Relaxed structures from a DFT study of interstitial O in a stack of monoclinic HfO2(010) between W(110) electrodes with 5.6 more O per nm²

They can include metastable forms and reference structures, such as a clean host or a free molecule. Learned potentials proposed many of the starting structures, and made any amorphous part.

A periodic cell (Hf56O125W75), relaxed in r2SCAN:
256
Lattice="10.59 0 0 -1.6816 10.0883 0 -0.566 0.2273 30.3975" pbc="T T T"
W 7.995 2.108 0.019
W 8.026 4.831 0.033
W 2.894 6.146 0.045
W 8.318 7.472 0.048
W 10.392 0.046 0.084
W 2.713 3.503 0.073
W 3.023 8.805 0.08
W 2.507 0.807 0.152
W 6.354 0.444 2.107
W 6.592 3.111 2.127
W 4.411 7.854 2.148
W 9.068 1.107 2.219
W 3.925 2.46 2.229
W 9.32 3.793 2.201
W 1.418 4.456 2.232
W 4.148 5.151 2.217
W 6.824 5.818 2.188
W -1.032 6.486 2.164
W 1.634 7.136 2.217
W 7.111 8.504 2.189
W -0.758 9.165 2.221
W 1.95 9.831 2.202
W 1.179 1.776 2.262
W 5.13 1.439 4.382
W 7.826 2.114 4.424
W 2.665 3.46 4.434
W 5.391 4.13 4.42
W 8.098 4.807 4.428
W 2.93 6.15 4.411
W 5.633 6.824 4.426
W 8.349 7.49 4.438
W 0.46 8.159 4.447
W 3.189 8.841 4.417
W 5.885 9.516 4.427
W 10.279 0.089 4.456
W 2.394 0.765 4.455
W -0.062 2.789 4.451
W 0.203 5.473 4.477
W 3.884 2.438 6.615
W 6.615 3.135 6.646
W 4.153 5.115 6.632
W 2.002 9.853 6.624
W 6.355 0.418 6.67
W 9.073 1.113 6.703
W 1.176 1.782 6.659
W 9.318 3.801 6.733
W 1.422 4.46 6.667
W 6.883 5.812 6.658
W 1.723 7.165 6.674
W 4.407 7.815 6.66
W 7.122 8.508 6.689
W -0.776 9.157 6.707
W -1.033 6.473 6.758
W 0.594 8.22 8.747
W 2.393 0.738 8.823
W 5.116 1.509 8.818
W 5.304 4.144 8.77
W 2.895 6.035 8.842
W 5.578 6.858 8.78
W 5.828 9.566 8.824
W 10.308 0.124 8.886
W 7.739 2.101 8.899
W 2.649 3.35 8.892
W 0.352 5.473 8.948
W -0.026 2.819 8.96
W 8.026 4.775 8.989
W 8.2 7.468 9.017
W 3.156 8.799 8.976
O -0.475 7.133 10.126
O 4.882 8.289 10.198
O -0.77 4.458 10.309
O 4.701 5.676 10.426
O 8.166 8.922 10.518
O 7.806 0.719 10.602
O 7.788 3.362 10.624
O -0.271 1.498 10.654
O 1.818 5.849 10.676
O 7.677 6.19 10.708
O 5.074 0.908 10.773
O 2.075 8.483 10.774
O 2.398 0.629 10.851
O 3.058 3.318 10.91
Hf 6.545 2.054 11.607
Hf 1.441 2.202 11.63
Hf 5.961 7.135 11.665
Hf 0.727 7.238 11.802
Hf 9.338 0.092 12.021
Hf 3.188 4.965 12.045
Hf 8.432 4.801 12.059
Hf 2.238 10.089 12.152
O 6.682 3.867 12.732
O 6.037 8.905 12.652
O 1.451 3.94 12.76
O 0.647 8.898 12.905
O -0.692 6.236 12.983
O 4.63 6.321 13.014
O 0.131 1.288 13.153
O 5.392 1.276 13.229
O 8.02 1.337 13.161
O 1.983 6.348 13.242
O 7.244 6.279 13.218
O 2.735 1.353 13.277
O 9.387 3.823 13.544
O 3.323 8.881 13.478
O 8.547 8.935 13.501
O 4.067 3.899 13.578
Hf 0.516 4.92 14.244
Hf 5.811 4.927 14.241
Hf 5.002 9.958 14.179
Hf -0.356 10.013 14.275
Hf 8.517 7.227 14.64
Hf 9.355 2.137 14.688
Hf 4.07 2.171 14.713
Hf 3.247 7.23 14.687
O 0.509 3.197 15.346
O 5.009 8.242 15.295
O -0.352 8.25 15.344
O 5.813 3.217 15.355
O 2.645 0.773 15.749
O 7.945 0.759 15.683
O -0.862 5.815 15.744
O 1.792 5.815 15.722
O 7.09 5.813 15.72
O -0.006 0.763 15.808
O 5.312 0.752 15.801
O 4.445 5.826 15.764
O 2.33 8.267 16.146
O 7.624 8.254 16.147
O 3.166 3.221 16.197
O 8.465 3.205 16.167
Hf 6.728 2.15 16.828
Hf 0.579 7.208 16.821
Hf 5.891 7.202 16.826
Hf 1.429 2.169 16.854
Hf 3.169 4.963 17.271
Hf 8.461 4.952 17.254
Hf 2.337 10.003 17.27
Hf 7.626 9.983 17.274
O 1.431 3.913 17.93
O 6.729 3.901 17.92
O 0.595 8.947 17.92
O 5.881 8.949 17.91
O 0.151 1.296 18.314
O 5.448 1.305 18.31
O -0.697 6.34 18.284
O 4.604 6.345 18.289
O 2.801 1.301 18.388
O 8.097 1.293 18.375
O 7.252 6.346 18.379
O 1.955 6.356 18.375
O 4.084 3.915 18.765
O 9.371 3.91 18.759
O 8.534 8.948 18.762
O 3.246 8.956 18.761
Hf 0.526 4.959 19.422
Hf 5.83 4.955 19.422
Hf -0.302 9.995 19.427
Hf 4.989 10.007 19.424
Hf 4.088 2.172 19.859
Hf 9.382 2.179 19.863
Hf 3.242 7.219 19.852
Hf 8.54 7.216 19.863
O 0.531 3.221 20.514
O 5.832 3.224 20.521
O -0.301 8.258 20.508
O 4.996 8.272 20.51
O 2.663 0.774 20.892
O 7.96 0.789 20.898
O 1.818 5.828 20.875
O 7.118 5.842 20.897
O 0.017 0.785 20.984
O 5.314 0.787 20.979
O -0.824 5.832 20.975
O 4.472 5.837 20.955
O 3.167 3.221 21.328
O 2.346 8.268 21.349
O 8.487 3.229 21.356
O 7.652 8.283 21.36
Hf 1.444 2.161 22.013
Hf 6.75 2.181 22.023
Hf 0.608 7.213 22.02
Hf 5.915 7.246 22.008
Hf 3.194 4.963 22.414
Hf 8.494 4.977 22.464
Hf 2.362 10 22.455
Hf 7.64 10.027 22.469
O 1.467 3.893 23.113
O 6.767 3.924 23.104
O 0.607 8.951 23.119
O 5.91 8.973 23.13
O 0.158 1.311 23.514
O 2.819 1.308 23.535
O 5.48 1.307 23.505
O -0.664 6.361 23.508
O 1.991 6.356 23.506
O 4.639 6.376 23.462
O 8.109 1.32 23.572
O 7.287 6.379 23.578
O 4.151 3.929 23.86
O 9.392 3.915 23.938
O 3.289 8.967 23.934
O 8.533 8.957 23.968
Hf 0.563 4.942 24.589
Hf 5.869 5.005 24.573
Hf -0.32 9.987 24.595
Hf 5.007 10.007 24.645
Hf 4.096 2.222 24.988
Hf 3.306 7.186 25
Hf 9.344 2.218 25.089
Hf 8.558 7.269 25.114
O 5.78 3.326 25.708
O 0.445 3.258 25.783
O -0.336 8.322 25.791
O 4.99 8.286 25.763
O 2.629 0.769 26.029
O 1.912 5.776 25.971
O 7.933 0.859 26.093
O 4.522 5.831 26.114
O 7.193 5.818 26.088
O -0.732 5.861 26.147
O -0.035 0.78 26.213
O 5.309 0.922 26.258
O 3.04 3.224 26.328
O 2.328 8.316 26.375
O 8.369 3.32 26.528
O 7.526 8.319 26.599
Hf 0.79 7.12 27.142
Hf 1.419 2.137 27.216
Hf 5.905 7.071 27.226
Hf 6.655 2.413 27.289
Hf 2.246 10.01 27.451
Hf 7.512 10.109 27.617
Hf 3.341 4.783 27.662
Hf 8.666 5.081 27.66
O 2.254 6.333 28.411
O 4.913 3.048 28.526
O 1.852 3.649 28.47
O 1.074 8.71 28.541
O 7.525 1.047 28.619
O 2.77 1.201 28.585
O 4.929 5.771 28.649
O -0.212 1.507 28.684
O 7.439 6.402 28.709
O -0.541 6.732 28.657
O 5.502 8.412 28.685
O 7.377 3.764 28.776
O -0.545 4.208 28.821
O -1.904 8.968 29.047
O 3.512 10.17 29.1
W 4.413 1.764 30.207
W -0.116 8.291 30.192
W 5.416 9.785 30.249
W 4.744 4.371 30.302
W -0.521 2.915 30.351
W -0.354 5.607 30.36
W 5.016 7.086 30.369

A periodic cell (Hf56O125W75), relaxed in r2SCAN:
256
Lattice="10.59 0 0 -1.6816 10.0883 0 -0.566 0.2273 30.3975" pbc="T T T"
W 8.043 2.099 -0.002
W 8.04 4.825 0.035
W 8.339 7.462 0.05
W 10.41 0.032 0.079
W 2.571 0.809 0.134
W 2.736 3.465 0.064
W 2.912 6.13 0.061
W 3.015 8.779 0.078
W 6.382 0.426 2.129
W 6.62 3.103 2.138
W 9.089 1.093 2.221
W 9.336 3.781 2.209
W 1.432 4.436 2.225
W 4.163 5.131 2.222
W 6.837 5.802 2.184
W -1.018 6.474 2.17
W 1.649 7.117 2.22
W 4.428 7.835 2.151
W 7.127 8.489 2.184
W -0.733 9.155 2.218
W 1.969 9.809 2.222
W 1.201 1.76 2.252
W 3.941 2.449 2.255
W 5.149 1.429 4.395
W 7.845 2.102 4.43
W 2.678 3.447 4.435
W 5.409 4.12 4.425
W 8.115 4.797 4.433
W 2.943 6.137 4.414
W 5.65 6.812 4.427
W 8.365 7.478 4.437
W 3.206 8.828 4.42
W 5.905 9.503 4.435
W 10.298 0.078 4.455
W 2.409 0.752 4.459
W -0.043 2.777 4.451
W 0.22 5.46 4.479
W 0.474 8.146 4.452
W 3.897 2.43 6.619
W 4.166 5.106 6.635
W 2.016 9.843 6.627
W 6.369 0.407 6.676
W 9.089 1.104 6.704
W 1.19 1.772 6.66
W 6.63 3.126 6.651
W 9.333 3.792 6.734
W 1.436 4.451 6.672
W 6.898 5.804 6.661
W 1.736 7.156 6.678
W 4.421 7.804 6.665
W 7.138 8.5 6.689
W -0.763 9.147 6.709
W -1.019 6.463 6.76
W 2.404 0.732 8.824
W 5.127 1.503 8.819
W 5.315 4.134 8.774
W 2.91 6.027 8.846
W 5.59 6.851 8.781
W 0.606 8.213 8.751
W 5.844 9.557 8.825
W 10.317 0.117 8.888
W 7.754 2.094 8.9
W 2.661 3.343 8.895
W -0.016 2.813 8.96
W 8.038 4.767 8.99
W 0.367 5.464 8.95
W 8.212 7.463 9.018
W 3.166 8.795 8.982
O -0.469 7.126 10.124
O 4.893 8.285 10.199
O -0.762 4.453 10.31
O 4.704 5.674 10.424
O 8.174 8.916 10.523
O 7.812 0.716 10.603
O 7.799 3.355 10.626
O -0.264 1.492 10.653
O 1.82 5.846 10.676
O 7.68 6.187 10.706
O 5.088 0.881 10.766
O 2.076 8.478 10.775
O 2.403 0.628 10.852
O 3.064 3.314 10.915
Hf 6.543 2.053 11.6
Hf 1.444 2.202 11.631
Hf 5.964 7.134 11.667
Hf 0.727 7.238 11.803
Hf 9.339 0.092 12.019
Hf 3.188 4.965 12.045
Hf 8.432 4.799 12.058
Hf 2.237 10.087 12.151
O 6.678 3.869 12.726
O 6.036 8.904 12.654
O 1.449 3.941 12.758
O 0.646 8.898 12.905
O -0.693 6.237 12.983
O 4.63 6.323 13.012
O 0.129 1.291 13.153
O 5.388 1.28 13.223
O 8.018 1.337 13.16
O 1.983 6.348 13.241
O 7.245 6.278 13.217
O 2.733 1.353 13.277
O 9.384 3.824 13.544
O 3.323 8.883 13.476
O 8.546 8.936 13.5
O 4.064 3.902 13.579
Hf 0.514 4.922 14.242
Hf 5.809 4.929 14.238
Hf 5 9.961 14.175
Hf -0.359 10.015 14.273
Hf 8.513 7.23 14.64
Hf 9.35 2.139 14.686
Hf 4.065 2.174 14.711
Hf 3.243 7.234 14.686
O 0.503 3.2 15.344
O 5.004 8.246 15.294
O -0.357 8.254 15.344
O 5.809 3.22 15.352
O 2.639 0.777 15.747
O 7.939 0.763 15.682
O -0.867 5.818 15.742
O 1.787 5.82 15.721
O 7.085 5.817 15.718
O -0.012 0.765 15.805
O 5.306 0.755 15.799
O 4.441 5.83 15.761
O 2.324 8.272 16.143
O 7.617 8.258 16.145
O 3.16 3.225 16.194
O 8.459 3.208 16.166
Hf 6.722 2.154 16.826
Hf 0.572 7.212 16.82
Hf 5.884 7.206 16.824
Hf 1.422 2.174 16.851
Hf 3.161 4.968 17.267
Hf 8.453 4.957 17.251
Hf 2.329 10.008 17.267
Hf 7.617 9.989 17.27
O 1.422 3.92 17.927
O 6.72 3.907 17.918
O 0.587 8.952 17.918
O 5.873 8.954 17.909
O 0.141 1.303 18.31
O 5.438 1.312 18.307
O -0.707 6.347 18.281
O 4.594 6.352 18.286
O 2.792 1.308 18.383
O 8.087 1.298 18.373
O 1.946 6.362 18.372
O 7.243 6.351 18.376
O 4.075 3.922 18.761
O 9.361 3.917 18.755
O 3.237 8.963 18.758
O 8.524 8.954 18.758
Hf 0.515 4.966 19.418
Hf 5.819 4.962 19.418
Hf -0.313 10.004 19.421
Hf 4.979 10.013 19.421
Hf 3.231 7.227 19.85
Hf 4.076 2.181 19.855
Hf 9.37 2.187 19.86
Hf 8.527 7.224 19.859
O 0.518 3.23 20.508
O 5.819 3.233 20.519
O -0.316 8.267 20.505
O 4.983 8.28 20.509
O 2.651 0.784 20.883
O 7.946 0.797 20.896
O 1.804 5.838 20.873
O 7.102 5.851 20.895
O 0.004 0.792 20.979
O 5.303 0.797 20.977
O -0.838 5.84 20.97
O 4.459 5.845 20.953
O 3.155 3.233 21.322
O 2.331 8.278 21.343
O 8.469 3.24 21.35
O 7.637 8.29 21.358
Hf 1.432 2.171 22.007
Hf 6.736 2.189 22.021
Hf 0.594 7.224 22.013
Hf 5.899 7.254 22.007
Hf 3.179 4.972 22.414
Hf 2.347 10.014 22.447
Hf 8.473 4.991 22.456
Hf 7.624 10.034 22.464
O 1.449 3.908 23.101
O 6.749 3.929 23.108
O 0.593 8.961 23.115
O 5.894 8.983 23.127
O 0.142 1.321 23.505
O 2.806 1.325 23.511
O 5.466 1.321 23.508
O -0.686 6.379 23.5
O 1.973 6.37 23.507
O 4.621 6.385 23.46
O 8.093 1.328 23.569
O 7.266 6.387 23.577
O 4.132 3.938 23.864
O 9.373 3.93 23.922
O 3.275 8.98 23.925
O 8.513 8.966 23.966
Hf 0.54 4.959 24.574
Hf 5.849 5.01 24.574
Hf -0.336 9.999 24.582
Hf 4.99 10.015 24.645
Hf 4.077 2.225 24.99
Hf 3.288 7.213 24.996
Hf 9.324 2.235 25.076
Hf 8.537 7.278 25.114
O 0.42 3.281 25.748
O 5.75 3.342 25.737
O -0.36 8.342 25.797
O 4.974 8.295 25.761
O 2.624 0.8 25.979
O 1.898 5.786 25.975
O 7.915 0.867 26.094
O 7.177 5.823 26.085
O -0.75 5.874 26.14
O 4.499 5.852 26.102
O -0.055 0.796 26.202
O 5.286 0.92 26.262
O 3.034 3.233 26.343
O 2.299 8.343 26.369
O 8.358 3.327 26.52
O 7.505 8.322 26.602
Hf 0.768 7.135 27.134
Hf 1.381 2.156 27.196
Hf 5.89 7.068 27.224
Hf 6.653 2.386 27.279
Hf 2.185 10.036 27.463
Hf 3.288 4.837 27.631
Hf 7.512 10.116 27.615
Hf 8.662 5.081 27.669
O 2.222 6.335 28.414
O 2.512 1.066 28.499
O 1.868 3.64 28.477
O 7.52 1.027 28.622
O 4.997 2.871 28.648
O 4.927 5.704 28.618
O 1.108 8.661 28.571
O -0.277 1.53 28.679
O 7.419 6.403 28.712
O -0.549 6.725 28.652
O 5.447 8.385 28.693
O 7.387 3.754 28.775
O -0.527 4.203 28.803
O -1.887 8.969 29.038
O 3.468 10.179 29.111
W -0.112 8.267 30.198
W 5.437 9.762 30.25
W 4.543 1.7 30.35
W -0.527 2.9 30.341
W 4.745 4.342 30.303
W -0.359 5.593 30.354
W 5.012 7.057 30.362
